Relaxed structures: Im-3m Li(100) on I4/mcm Cr5B3(101)

10 cells of Li(100) on 4 of Cr5B3(101), with [013] along [010]; the film is strained by +2.2% and −1.6% in the plane and −0.4% along its normal. The learned potential PET-MAD placed the film on the substrate, for up to three pairs of terminations. DFT then relaxed up to 6 Å on each side of the interface, with the rest of the substrate held and the rest of the film rigid, and the same atoms of each slab alone.

The interface (B60Cr100Li70), relaxed in r2SCAN+rVV10:
230
Lattice="-10.8087 0 0 0 -11.2228 0 0 0 35.84" pbc="T T F"
Cr -9.065 -8.575 6.957
Cr -3.66 -8.575 6.957
B -10.163 -6.784 7.047
B -4.759 -6.784 7.047
Cr -6.362 -2.964 6.957
Cr -0.958 -2.964 6.957
B -7.461 -1.172 7.047
B -2.057 -1.172 7.047
Cr -6.226 -8.225 7.659
Cr -0.822 -8.225 7.659
Cr -8.155 -6.637 7.654
Cr -2.75 -6.637 7.654
Cr -8.929 -2.614 7.659
Cr -3.524 -2.614 7.659
Cr -5.453 -1.025 7.654
Cr -0.048 -1.025 7.654
Cr -7.153 -10.379 7.838
Cr -1.748 -10.379 7.838
Cr -9.855 -4.768 7.838
Cr -4.45 -4.768 7.838
B -6.081 -6.119 7.93
B -0.676 -6.119 7.93
B -8.783 -0.508 7.93
B -3.378 -0.508 7.93
Cr -9.886 -9.905 8.467
Cr -4.482 -9.905 8.467
Cr -7.184 -4.293 8.467
Cr -1.78 -4.293 8.467
B -8.078 -8.636 8.837
B -2.674 -8.636 8.837
B -10.78 -3.024 8.837
B -5.376 -3.024 8.837
Cr -9.886 -7.288 9.145
Cr -4.482 -7.288 9.145
Cr -7.184 -1.676 9.145
Cr -1.78 -1.676 9.145
B -6.019 -11.106 9.414
B -0.614 -11.106 9.414
B -8.721 -5.495 9.414
B -3.316 -5.495 9.414
Cr -7.148 -6.876 9.824
Cr -1.744 -6.876 9.824
Cr -9.85 -1.265 9.824
Cr -4.446 -1.265 9.824
Cr -8.102 -10.807 9.938
Cr -2.698 -10.807 9.938
Cr -10.804 -5.195 9.938
Cr -5.4 -5.195 9.938
Cr -6.318 -9.085 10.112
Cr -0.913 -9.085 10.112
Cr -9.02 -3.474 10.112
Cr -3.616 -3.474 10.112
B -10.161 -10.496 10.521
B -4.757 -10.496 10.521
B -7.459 -4.885 10.521
B -2.054 -4.885 10.521
Cr -9.03 -8.684 10.838
Cr -3.626 -8.684 10.838
Cr -6.328 -3.072 10.838
Cr -0.924 -3.072 10.838
B -5.404 -7.343 11.157
B 0.001 -7.343 11.157
B -8.106 -1.731 11.157
B -2.701 -1.731 11.157
Cr -9.027 -6.012 11.473
Cr -3.623 -6.012 11.473
Cr -6.325 -0.401 11.473
Cr -0.921 -0.401 11.473
B -7.469 -9.822 11.775
B -2.064 -9.822 11.775
B -10.171 -4.211 11.775
B -4.766 -4.211 11.775
Cr -6.331 -5.611 12.215
Cr -0.926 -5.611 12.215
Cr -9.033 0 12.215
Cr -3.629 0 12.215
Cr -5.404 -9.515 12.334
Cr 0 -9.515 12.334
Cr -8.107 -3.904 12.334
Cr -2.702 -3.904 12.334
Cr -7.18 -7.808 12.453
Cr -1.776 -7.808 12.453
Cr -9.882 -2.196 12.453
Cr -4.478 -2.196 12.453
B -8.744 -9.208 12.893
B -3.34 -9.208 12.893
B -6.042 -3.597 12.893
B -0.638 -3.597 12.893
Cr -9.88 -7.398 13.201
Cr -4.476 -7.401 13.201
Cr -7.18 -1.788 13.204
Cr -1.772 -1.79 13.204
B -8.102 -6.056 13.527
B -2.697 -6.057 13.527
B -10.802 -0.448 13.525
B -5.401 -0.447 13.527
Cr -7.186 -10.332 13.844
Cr -1.779 -10.335 13.831
Cr -9.887 -4.719 13.846
Cr -4.479 -4.721 13.839
B -6.04 -8.525 14.14
B -0.637 -8.518 14.127
B -8.743 -2.912 14.147
B -3.335 -2.914 14.14
Cr -9.885 -9.925 14.59
Cr -4.478 -9.919 14.586
Cr -7.179 -4.308 14.591
Cr -1.771 -4.311 14.596
Cr -8.107 -8.21 14.702
Cr -2.704 -8.203 14.706
Cr -10.805 -2.598 14.718
Cr -5.404 -2.601 14.707
Cr -6.335 -6.522 14.84
Cr -3.636 -0.914 14.842
Cr -0.936 -6.515 14.853
Cr -9.038 -0.909 14.864
B -10.186 -7.892 15.251
B -4.775 -7.898 15.259
B -7.475 -2.287 15.263
B -2.07 -2.282 15.261
Cr -9.03 -6.126 15.578
Cr -3.612 -6.125 15.581
Cr -6.322 -0.514 15.579
Cr -0.911 -0.506 15.567
B -8.116 -10.397 15.905
B -2.715 -10.376 15.858
B -5.41 -4.767 15.884
B -0.004 -4.769 15.906
Cr -6.342 -9.032 16.196
Cr -0.96 -9.016 16.16
Cr -9.042 -3.409 16.215
Cr -3.641 -3.413 16.197
B -7.459 -7.237 16.597
B -2.041 -7.238 16.637
B -10.15 -1.607 16.639
B -4.746 -1.633 16.62
Cr -9.06 -8.621 16.852
Cr -3.663 -8.605 16.896
Cr -6.356 -2.996 16.893
Cr -0.953 -2.981 16.895
Cr -4.517 -10.819 17.077
Cr -10.766 -6.928 17.137
Cr -5.379 -6.874 17.093
Cr -7.244 -5.206 17.072
Cr -1.798 -5.213 17.147
Cr -8.067 -1.286 17.126
Cr -2.675 -1.282 17.112
Cr -9.934 -10.797 17.192
B -8.731 -6.67 17.7
B -3.307 -6.642 17.685
B -6.002 -1.025 17.674
B -0.623 -0.998 17.667
Cr -7.093 -10.473 17.85
Cr -1.716 -10.455 17.773
Cr -9.752 -4.852 17.843
Cr -4.372 -4.862 17.807
B -0.051 -9.047 18.012
B -5.376 -9.123 18.101
B -8.088 -3.472 18.118
B -2.672 -3.479 18.071
Li -7.098 -7.9 18.547
Li -4.415 -2.293 18.703
Li -9.853 -2.151 18.719
Li -1.75 -7.862 18.752
Li -9.284 -8.549 19.434
Li -4.611 -7.28 19.434
Li -6.208 -4.044 19.414
Li -0.907 -3.86 19.492
Li -7.084 -1.802 19.47
Li -1.838 -1.498 19.517
Li -3.513 -9.58 19.593
Li -7.714 -5.823 19.596
Li -5.182 -0.02 19.623
Li -2.747 -5.469 19.772
Li -10.535 -6.469 19.889
Li -8.678 -11.221 19.956
Li -0.473 -10.332 20.026
Li -9.076 -3.82 20.537
Li -6.64 -9.124 20.558
Li -3.672 -3.079 21.287
Li -5.154 -5.393 21.408
Li -1.754 -8.313 21.837
Li -2.898 -0.224 21.914
Li -10.61 -1.725 21.986
Li -6.173 -11.159 22.241
Li -8.239 -6.497 22.173
Li -0.731 -5.095 22.209
Li -7.005 -2.952 22.204
Li -9.325 -9.568 22.275
Li -4.832 -7.92 22.257
Li -0.718 -10.828 23.901
Li -3.961 -9.706 23.901
Li -7.204 -8.584 23.901
Li -10.446 -7.461 23.901
Li -2.88 -6.339 23.901
Li -6.123 -5.217 23.901
Li -9.365 -4.094 23.901
Li -1.799 -2.972 23.901
Li -5.042 -1.85 23.901
Li -8.284 -0.728 23.901
Li -6.124 -10.833 25.579
Li -9.366 -9.71 25.579
Li -1.8 -8.588 25.579
Li -5.043 -7.466 25.579
Li -8.286 -6.343 25.579
Li -0.719 -5.221 25.579
Li -3.962 -4.099 25.579
Li -7.205 -2.977 25.579
Li -10.447 -1.854 25.579
Li -2.881 -0.732 25.579
Li -0.719 -10.839 27.245
Li -3.962 -9.717 27.245
Li -7.205 -8.595 27.245
Li -10.447 -7.472 27.245
Li -2.881 -6.35 27.245
Li -6.124 -5.228 27.245
Li -9.366 -4.106 27.245
Li -1.8 -2.983 27.245
Li -5.043 -1.861 27.245
Li -8.286 -0.739 27.245
Li -6.126 -10.841 29.085
Li -9.369 -9.719 29.085
Li -1.803 -8.597 29.085
Li -5.045 -7.474 29.085
Li -8.288 -6.352 29.085
Li -0.722 -5.23 29.085
Li -3.965 -4.108 29.085
Li -7.207 -2.985 29.085
Li -10.45 -1.863 29.085
Li -2.884 -0.741 29.085

The strained slab of Im-3m Li(100) alone (Li70), relaxed in r2SCAN+rVV10:
70
Lattice="-10.8087 0 0 0 -11.2228 0 0 0 24" pbc="T T F"
Li -6.176 -10.804 6.812
Li -9.419 -9.682 6.812
Li -1.853 -8.56 6.812
Li -5.095 -7.437 6.812
Li -8.338 -6.315 6.812
Li -0.772 -5.193 6.812
Li -4.015 -4.07 6.812
Li -7.257 -2.948 6.812
Li -10.5 -1.826 6.812
Li -2.934 -0.704 6.812
Li -0.772 -10.804 8.655
Li -4.015 -9.682 8.655
Li -7.257 -8.559 8.655
Li -10.5 -7.437 8.655
Li -2.934 -6.315 8.655
Li -6.176 -5.193 8.655
Li -9.419 -4.07 8.655
Li -1.853 -2.948 8.655
Li -5.095 -1.826 8.655
Li -8.338 -0.704 8.655
Li -6.177 -10.808 10.323
Li -9.42 -9.685 10.323
Li -1.854 -8.563 10.323
Li -5.096 -7.441 10.323
Li -8.339 -6.319 10.323
Li -0.773 -5.196 10.323
Li -4.016 -4.074 10.323
Li -7.258 -2.952 10.323
Li -10.501 -1.829 10.323
Li -2.935 -0.707 10.323
Li -0.773 -10.811 12.004
Li -4.016 -9.688 12.004
Li -7.258 -8.566 12.004
Li -10.501 -7.444 12.004
Li -2.935 -6.321 12.004
Li -6.178 -5.199 12.004
Li -9.42 -4.077 12.004
Li -1.854 -2.955 12.004
Li -5.097 -1.832 12.004
Li -8.339 -0.71 12.004
Li -6.179 -10.815 13.682
Li -9.421 -9.693 13.682
Li -1.855 -8.57 13.682
Li -5.098 -7.448 13.682
Li -8.34 -6.326 13.682
Li -0.774 -5.204 13.682
Li -4.017 -4.081 13.682
Li -7.26 -2.959 13.682
Li -10.502 -1.837 13.682
Li -2.936 -0.714 13.682
Li -0.774 -10.822 15.348
Li -4.017 -9.699 15.348
Li -7.26 -8.577 15.348
Li -10.502 -7.455 15.348
Li -2.936 -6.332 15.348
Li -6.179 -5.21 15.348
Li -9.421 -4.088 15.348
Li -1.855 -2.966 15.348
Li -5.098 -1.843 15.348
Li -8.34 -0.721 15.348
Li -6.181 -10.824 17.188
Li -9.424 -9.702 17.188
Li -1.858 -8.579 17.188
Li -5.1 -7.457 17.188
Li -8.343 -6.335 17.188
Li -0.777 -5.212 17.188
Li -4.02 -4.09 17.188
Li -7.262 -2.968 17.188
Li -10.505 -1.846 17.188
Li -2.939 -0.723 17.188

The interface (B60Cr100Li70), relaxed in r2SCAN+rVV10:
230
Lattice="-10.8087 0 0 0 -11.2228 0 0 0 35.84" pbc="T T F"
Cr -9.809 -9.8 6.829
Cr -4.404 -9.8 6.829
Cr -7.106 -4.189 6.829
Cr -1.702 -4.189 6.829
B -8.101 -8.671 7.168
B -2.696 -8.671 7.168
B -10.803 -3.06 7.168
B -5.399 -3.06 7.168
Cr -9.754 -7.341 7.423
Cr -4.35 -7.341 7.423
Cr -7.052 -1.729 7.423
Cr -1.648 -1.729 7.423
B -6.009 -11.087 7.547
B -0.604 -11.087 7.547
B -8.711 -5.475 7.547
B -3.306 -5.475 7.547
Cr -8.103 -10.73 8.012
Cr -2.699 -10.73 8.012
Cr -7.212 -6.904 8.044
Cr -1.808 -6.904 8.044
Cr -10.805 -5.118 8.012
Cr -5.401 -5.118 8.012
Cr -9.915 -1.292 8.044
Cr -4.51 -1.292 8.044
Cr -6.305 -9.074 8.279
Cr -0.9 -9.074 8.279
Cr -9.007 -3.462 8.279
Cr -3.603 -3.462 8.279
B -10.157 -10.501 8.71
B -4.753 -10.501 8.71
B -7.455 -4.89 8.71
B -2.05 -4.89 8.71
Cr -9.07 -8.616 9.088
Cr -3.665 -8.616 9.088
Cr -6.367 -3.005 9.088
Cr -0.963 -3.005 9.088
B -5.428 -7.298 9.319
B -0.024 -7.298 9.319
B -8.13 -1.686 9.319
B -2.726 -1.686 9.319
Cr -9.025 -5.989 9.654
Cr -3.621 -5.989 9.654
Cr -6.323 -0.377 9.654
Cr -0.919 -0.377 9.654
B -7.479 -9.817 9.938
B -2.075 -9.817 9.938
B -10.181 -4.205 9.938
B -4.777 -4.205 9.938
Cr -9.03 -11.209 10.371
Cr -3.625 -11.209 10.371
Cr -6.327 -5.597 10.371
Cr -0.923 -5.597 10.371
Cr -5.413 -9.505 10.521
Cr -0.008 -9.505 10.521
Cr -8.115 -3.893 10.521
Cr -2.711 -3.893 10.521
Cr -7.185 -7.796 10.635
Cr -1.781 -7.796 10.635
Cr -9.887 -2.185 10.635
Cr -4.483 -2.185 10.635
B -8.745 -9.205 11.084
B -3.341 -9.205 11.084
B -6.043 -3.594 11.084
B -0.639 -3.594 11.084
Cr -9.886 -7.378 11.38
Cr -4.482 -7.378 11.38
Cr -7.184 -1.766 11.38
Cr -1.78 -1.766 11.38
B -8.101 -6.05 11.687
B -2.696 -6.05 11.687
B -10.803 -0.438 11.687
B -5.398 -0.438 11.687
Cr -7.18 -10.33 12.011
Cr -1.776 -10.33 12.011
Cr -9.882 -4.719 12.011
Cr -4.478 -4.719 12.011
B -6.042 -8.521 12.316
B -0.638 -8.521 12.316
B -8.744 -2.91 12.316
B -3.34 -2.91 12.316
Cr -9.882 -9.921 12.756
Cr -4.478 -9.921 12.756
Cr -7.18 -4.31 12.756
Cr -1.776 -4.31 12.756
Cr -8.107 -8.214 12.875
Cr -2.702 -8.214 12.875
Cr -5.404 -2.603 12.875
Cr 0 -2.603 12.875
Cr -6.327 -6.502 12.994
Cr -0.92 -6.504 12.993
Cr -9.025 -0.89 12.991
Cr -3.621 -0.89 12.995
B -10.174 -7.906 13.442
B -4.769 -7.905 13.439
B -7.47 -2.296 13.438
B -2.069 -2.292 13.439
Cr -9.029 -6.108 13.741
Cr -3.626 -6.106 13.735
Cr -6.324 -0.497 13.735
Cr -0.924 -0.495 13.734
B -8.092 -10.369 14.069
B -2.687 -10.37 14.075
B -10.792 -4.76 14.071
B -5.394 -4.759 14.073
Cr -6.325 -9.029 14.383
Cr -0.92 -9.032 14.386
Cr -9.027 -3.423 14.381
Cr -3.625 -3.417 14.38
B -7.468 -7.222 14.692
B -2.061 -7.228 14.683
B -10.166 -1.612 14.673
B -4.761 -1.613 14.688
Cr -9.034 -8.639 15.117
Cr -3.631 -8.642 15.11
Cr -6.335 -3.03 15.118
Cr -0.927 -3.03 15.105
Cr -5.41 -6.906 15.269
Cr -0.001 -6.919 15.278
Cr -8.105 -1.305 15.262
Cr -2.706 -1.291 15.275
Cr -9.856 -10.821 15.369
Cr -4.449 -10.821 15.379
Cr -7.159 -5.205 15.383
Cr -1.753 -5.214 15.358
B -8.721 -6.595 15.802
B -3.321 -6.593 15.779
B -6.016 -0.988 15.785
B -0.614 -0.981 15.775
Cr -7.153 -10.423 16.136
Cr -1.763 -10.413 16.168
Cr -9.865 -4.81 16.157
Cr -4.466 -4.798 16.151
B -0.012 -9.05 16.449
B -2.723 -3.431 16.432
B -5.416 -9.062 16.451
B -8.128 -3.451 16.465
Cr -7.207 -7.696 16.715
Cr -1.82 -7.694 16.714
Cr -9.904 -2.079 16.681
Cr -4.508 -2.077 16.718
B -6.056 -5.979 17.233
B -0.652 -6 17.234
B -8.731 -0.392 17.222
Cr -4.459 -7.335 17.345
B -3.337 -0.395 17.317
Cr -9.82 -7.331 17.401
Cr -7.138 -1.737 17.372
Cr -1.726 -1.724 17.359
Cr -10.793 -11.143 17.547
Cr -5.399 -11.121 17.539
Cr -2.707 -5.463 17.518
Cr -0.92 -3.928 17.548
Cr -9.029 -9.587 17.588
Cr -3.589 -9.544 17.6
Cr -8.133 -5.487 17.589
Cr -6.321 -3.946 17.631
B -7.434 -10.96 18.183
B -4.729 -5.37 18.211
B -10.2 -5.35 18.222
B -2.011 -10.976 18.251
Li -6.2 -9.064 18.61
Li -0.866 -9.09 18.57
Li -9.244 -3.431 18.671
Li -3.53 -3.388 18.658
Li -0.848 -6.688 19.291
Li -6.363 -6.327 19.325
Li -8.92 -0.947 19.287
Li -5.803 -1.832 19.485
Li -3.514 -0.746 19.536
Li -8.4 -8.006 19.596
Li -3.409 -6.948 19.568
Li -0.763 -1.501 19.765
Li -1.232 -4.374 20.118
Li -2.73 -9.517 20.25
Li -9.244 -5.796 20.198
Li -7.378 -3.699 20.335
Li -6.869 -10.832 20.396
Li -10.051 -10.002 20.363
Li -4.646 -4.661 20.483
Li -5.368 -8.195 21.047
Li -0.353 -7.708 22.041
Li -2.675 -2.944 22.063
Li -4.576 -10.511 22.217
Li -8.945 -1.161 22.183
Li -1.321 -11.199 22.265
Li -7.946 -8.875 22.343
Li -3.307 -6.582 22.33
Li -6.85 -5.748 22.254
Li -10.068 -4.163 22.278
Li -5.702 -2.184 22.302
Li -6.79 -11.149 23.951
Li -10.033 -10.026 23.951
Li -2.467 -8.904 23.951
Li -5.709 -7.782 23.951
Li -8.952 -6.659 23.951
Li -1.386 -5.537 23.951
Li -4.628 -4.415 23.951
Li -7.871 -3.293 23.951
Li -0.305 -2.17 23.951
Li -3.548 -1.048 23.951
Li -1.387 -11.153 25.629
Li -4.63 -10.031 25.629
Li -7.872 -8.908 25.629
Li -0.306 -7.786 25.629
Li -3.549 -6.664 25.629
Li -6.791 -5.542 25.629
Li -10.034 -4.419 25.629
Li -2.468 -3.297 25.629
Li -5.71 -2.175 25.629
Li -8.953 -1.052 25.629
Li -6.791 -11.16 27.296
Li -10.034 -10.037 27.296
Li -2.468 -8.915 27.296
Li -5.71 -7.793 27.296
Li -8.953 -6.67 27.296
Li -1.387 -5.548 27.296
Li -4.63 -4.426 27.296
Li -7.872 -3.304 27.296
Li -0.306 -2.181 27.296
Li -3.549 -1.059 27.296
Li -1.39 -11.162 29.136
Li -4.632 -10.04 29.136
Li -7.875 -8.917 29.136
Li -0.309 -7.795 29.136
Li -3.551 -6.673 29.136
Li -6.794 -5.55 29.136
Li -10.037 -4.428 29.136
Li -2.47 -3.306 29.136
Li -5.713 -2.184 29.136
Li -8.956 -1.061 29.136

The interface (B60Cr100Li70), relaxed in r2SCAN+rVV10:
230
Lattice="-10.8087 0 0 0 -11.2228 0 0 0 35.84" pbc="T T F"
B -8.001 -8.587 6.876
B -2.597 -8.587 6.876
B -10.704 -2.975 6.876
B -5.299 -2.975 6.876
Cr -9.711 -7.315 7.039
Cr -4.307 -7.315 7.039
Cr -7.009 -1.704 7.039
Cr -1.605 -1.704 7.039
B -6.024 -11.106 7.218
B -0.62 -11.106 7.218
B -8.726 -5.494 7.218
B -3.322 -5.494 7.218
Cr -8.047 -10.782 7.687
Cr -2.643 -10.782 7.687
Cr -7.209 -6.866 7.723
Cr -1.805 -6.866 7.723
Cr -10.749 -5.17 7.687
Cr -5.345 -5.17 7.687
Cr -9.912 -1.255 7.723
Cr -4.507 -1.255 7.723
Cr -6.37 -9.091 7.978
Cr -0.966 -9.091 7.978
Cr -9.072 -3.48 7.978
Cr -3.668 -3.48 7.978
B -10.143 -10.441 8.147
B -4.738 -10.441 8.147
B -7.44 -4.829 8.147
B -2.036 -4.829 8.147
Cr -9.053 -8.635 8.663
Cr -3.649 -8.635 8.663
Cr -6.351 -3.024 8.663
Cr -0.947 -3.024 8.663
B -5.418 -7.302 8.932
B -0.014 -7.302 8.932
B -8.12 -1.691 8.932
B -2.716 -1.691 8.932
Cr -9.027 -5.986 9.291
Cr -3.623 -5.986 9.291
Cr -6.325 -0.374 9.291
Cr -0.921 -0.374 9.291
B -7.485 -9.825 9.577
B -2.081 -9.825 9.577
B -10.187 -4.213 9.577
B -4.783 -4.213 9.577
Cr -9.054 -11.197 9.973
Cr -3.65 -11.197 9.973
Cr -6.352 -5.585 9.973
Cr -0.948 -5.585 9.973
Cr -10.806 -9.517 10.124
Cr -5.401 -9.517 10.124
Cr -8.104 -3.906 10.124
Cr -2.699 -3.906 10.124
Cr -7.186 -7.79 10.255
Cr -1.782 -7.79 10.255
Cr -9.888 -2.179 10.255
Cr -4.484 -2.179 10.255
B -8.747 -9.202 10.693
B -3.343 -9.202 10.693
B -6.045 -3.591 10.693
B -0.641 -3.591 10.693
Cr -9.887 -7.379 10.988
Cr -4.482 -7.379 10.988
Cr -7.185 -1.767 10.988
Cr -1.78 -1.767 10.988
B -8.101 -6.047 11.306
B -2.697 -6.047 11.306
B -10.804 -0.436 11.306
B -5.399 -0.436 11.306
Cr -7.183 -10.327 11.632
Cr -1.778 -10.327 11.632
Cr -9.885 -4.716 11.632
Cr -4.48 -4.716 11.632
B -6.042 -8.521 11.93
B -0.638 -8.521 11.93
B -8.744 -2.91 11.93
B -3.34 -2.91 11.93
Cr -9.882 -9.921 12.37
Cr -4.478 -9.921 12.37
Cr -7.18 -4.31 12.37
Cr -1.776 -4.31 12.37
Cr -8.107 -8.214 12.489
Cr -2.702 -8.214 12.489
Cr -5.404 -2.603 12.489
Cr 0 -2.603 12.489
Cr -6.331 -6.507 12.608
Cr -0.926 -6.507 12.608
Cr -9.033 -0.895 12.608
Cr -3.629 -0.895 12.608
B -10.175 -7.907 13.052
B -4.771 -7.907 13.05
B -7.472 -2.294 13.058
B -2.068 -2.293 13.054
Cr -3.624 -6.113 13.348
Cr -9.028 -6.111 13.355
Cr -6.323 -0.502 13.361
Cr -0.917 -0.5 13.356
B -8.102 -10.38 13.683
B -2.697 -10.382 13.684
B -10.804 -4.766 13.679
B -5.405 -4.766 13.679
Cr -6.335 -9.035 13.988
Cr -0.93 -9.033 13.993
Cr -9.033 -3.421 13.997
Cr -3.632 -3.422 13.986
B -7.469 -7.235 14.325
B -2.062 -7.238 14.323
B -10.16 -1.623 14.329
B -4.762 -1.627 14.329
Cr -9.034 -8.63 14.721
Cr -3.627 -8.632 14.717
Cr -6.332 -3.018 14.737
Cr -0.919 -3.018 14.722
Cr -5.415 -6.913 14.872
Cr -0.005 -6.91 14.878
Cr -8.103 -1.305 14.897
Cr -2.703 -1.292 14.883
Cr -9.862 -10.844 14.995
Cr -4.459 -10.849 14.995
Cr -7.171 -5.23 14.989
Cr -1.759 -5.235 14.981
B -8.727 -6.6 15.428
B -3.324 -6.603 15.414
B -6.017 -0.996 15.441
B -0.609 -0.99 15.425
Cr -7.191 -10.446 15.717
Cr -1.789 -10.44 15.725
Cr -9.895 -4.824 15.709
Cr -4.497 -4.833 15.7
B -5.413 -9.084 15.976
B -0.008 -9.075 15.992
B -8.112 -3.457 16.014
B -2.694 -3.469 15.967
Cr -7.212 -7.773 16.417
Cr -1.801 -7.771 16.421
Cr -9.897 -2.158 16.431
Cr -4.482 -2.16 16.419
B -6.09 -5.968 16.835
B -0.68 -5.957 16.831
B -8.766 -0.346 16.847
B -3.367 -0.354 16.911
Cr -9.892 -7.322 16.982
Cr -4.502 -7.332 16.953
Cr -7.155 -1.707 17.035
Cr -1.781 -1.71 16.963
Cr -3.558 -9.484 17.133
Cr -5.416 -11.106 17.239
Cr -0.024 -11.077 17.212
Cr -8.985 -9.502 17.167
Cr -8.151 -5.488 17.244
Cr -2.739 -5.486 17.21
Cr -6.296 -3.923 17.178
Cr -0.878 -3.896 17.18
B -10.184 -5.336 17.816
B -4.77 -5.348 17.827
B -7.472 -10.907 17.851
B -2.039 -10.941 17.886
Cr -6.275 -9.165 17.948
Cr -3.587 -3.574 17.903
Cr -0.89 -9.147 17.98
Cr -9.035 -3.57 17.994
Li -6.273 -6.621 18.881
Li -0.893 -6.588 18.884
Li -9.02 -0.992 18.87
Li -8.583 -7.615 19.111
Li -5.647 -2.262 19.082
Li -0.584 -1.861 19.059
Li -3.4 -1.153 19.069
Li -3.461 -7.268 19.162
Li -3.574 -9.935 19.583
Li -6.247 -11.126 19.753
Li -7.109 -4.424 19.822
Li -1.77 -4.206 19.788
Li -8.66 -9.969 19.919
Li -9.597 -5.498 20.034
Li -0.838 -10.704 20.136
Li -4.368 -4.872 20.096
Li -5.57 -8.527 20.724
Li -7.748 -2.009 20.905
Li -10.213 -3.032 20.985
Li -1.753 -7.971 21.053
Li -2.128 -1.881 21.927
Li -10.159 -8.439 21.966
Li -7.443 -7.146 21.982
Li -5.095 -2.784 22.018
Li -9.71 -0.501 22.21
Li -4.117 -6.464 22.336
Li -0.921 -5.34 22.31
Li -6.401 -10.851 22.41
Li -3.215 -9.951 22.363
Li -8.338 -4.316 22.485
Li -0.904 -10.843 23.995
Li -8.471 -9.721 23.995
Li -5.228 -8.598 23.995
Li -1.985 -7.476 23.995
Li -9.551 -6.354 23.995
Li -6.309 -5.232 23.995
Li -3.066 -4.109 23.995
Li -10.632 -2.987 23.995
Li -7.39 -1.865 23.995
Li -4.147 -0.743 23.995
Li -6.31 -10.839 25.673
Li -3.067 -9.716 25.673
Li -10.633 -8.594 25.673
Li -7.391 -7.472 25.673
Li -4.148 -6.35 25.673
Li -0.905 -5.227 25.673
Li -8.472 -4.105 25.673
Li -5.229 -2.983 25.673
Li -1.986 -1.86 25.673
Li -9.553 -0.738 25.673
Li -0.905 -10.832 27.339
Li -8.472 -9.71 27.339
Li -5.229 -8.588 27.339
Li -1.986 -7.465 27.339
Li -9.553 -6.343 27.339
Li -6.31 -5.221 27.339
Li -3.067 -4.098 27.339
Li -10.633 -2.976 27.339
Li -7.391 -1.854 27.339
Li -4.148 -0.732 27.339
Li -6.312 -10.83 29.18
Li -3.07 -9.707 29.18
Li -10.636 -8.585 29.18
Li -7.393 -7.463 29.18
Li -4.151 -6.341 29.18
Li -0.908 -5.218 29.18
Li -8.474 -4.096 29.18
Li -5.232 -2.974 29.18
Li -1.989 -1.851 29.18
Li -9.555 -0.729 29.18
